Relaxed surfaces of CuAl (P2/m)

Miller indices refer to the conventional cell with roughly a = 4.5 Å, b = 2.7 Å, c = 10.9 Å, beta = 99.0°. A slab's termination, or an adsorbate's site, needn't be the most stable one. Unless it was free, the lattice is the bulk crystal's, which may come from another functional.

A (001) slab (5 Al and 5 Cu atoms), relaxed in RPBE with the first 2 atoms held:
10
Lattice="2.7677 0 0 0 4.5573 0 0 0 22.9204" pbc="T T F"
Cu 0 0.051 11.47
Al 1.384 2.375 11.452
Al 1.384 2.357 6.989
Cu 0 0.048 7.074
Al 1.384 0.591 9.237
Cu 0 2.911 9.294
Cu 0 2.913 13.619
Al 1.384 0.597 13.688
Cu 0 0.054 15.849
Al 1.384 2.366 15.927

A (001) slab with Cl added as an adsorbate (10 Al, 1 Cl and 10 Cu atoms), relaxed in RPBE with the first 12 atoms held:
21
Lattice="2.7677 4.5573 0 -2.7677 4.5573 0 0 0 22.9204" pbc="T T F"
Al -1.384 2.366 5.743
Al 1.384 2.366 5.743
Cu 0 0.054 5.822
Cu 0 4.611 5.822
Al -1.384 5.154 7.982
Al 1.384 5.154 7.982
Cu 0 2.913 8.051
Cu 0 7.471 8.051
Cu 0 0.051 10.201
Al -1.384 2.375 10.218
Al 1.384 2.375 10.218
Cu 0 4.609 10.201
Cu 0 7.459 12.338
Al -1.385 5.166 12.416
Al 1.385 5.166 12.416
Cu 0 2.891 12.546
Cu 0 4.659 14.52
Cu 0 9.059 14.476
Al -1.366 6.849 14.86
Al 1.366 6.849 14.86
Cl 0 2.473 16.869

A (001) slab with Cl added as an adsorbate (10 Al, 1 Cl and 10 Cu atoms), relaxed in RPBE with the first 12 atoms held:
21
Lattice="2.7677 4.5573 0 -2.7677 4.5573 0 0 0 22.9204" pbc="T T F"
Al -1.384 2.357 5.739
Al 1.384 2.357 5.739
Cu 0 0.048 5.824
Cu 0 4.605 5.824
Cu 0 2.911 8.044
Al -1.384 5.148 7.987
Al 1.384 5.148 7.987
Cu 0 7.468 8.044
Cu 0 0.051 10.22
Al -1.384 2.375 10.202
Al 1.384 2.375 10.202
Cu 0 4.609 10.22
Cu -0.015 2.93 12.357
Al 1.384 5.153 12.424
Cu 0.015 7.487 12.357
Al -1.384 5.227 12.525
Al -1.384 2.322 14.631
Cu 0.025 4.552 14.572
Cu 2.742 4.552 14.572
Al -1.384 6.822 15.319
Cl -1.384 6.829 17.475

A (001) slab (10 Al and 10 Cu atoms), relaxed in RPBE with the first 12 atoms held:
20
Lattice="2.7677 4.5573 0 -2.7677 4.5573 0 0 0 22.9204" pbc="T T F"
Al -1.384 2.366 5.743
Al 1.384 2.366 5.743
Cu 0 0.054 5.822
Cu 0 4.611 5.822
Al -1.384 5.154 7.982
Al 1.384 5.154 7.982
Cu 0 2.913 8.051
Cu 0 7.471 8.051
Cu 0 0.051 10.201
Al -1.384 2.375 10.218
Al 1.384 2.375 10.218
Cu 0 4.609 10.201
Cu 0 2.917 12.395
Cu 0 7.474 12.395
Al -1.384 5.156 12.458
Al 1.384 5.155 12.458
Cu 0 0.039 14.63
Cu 0 4.597 14.63
Al -1.384 2.347 14.717
Al 1.384 2.348 14.717
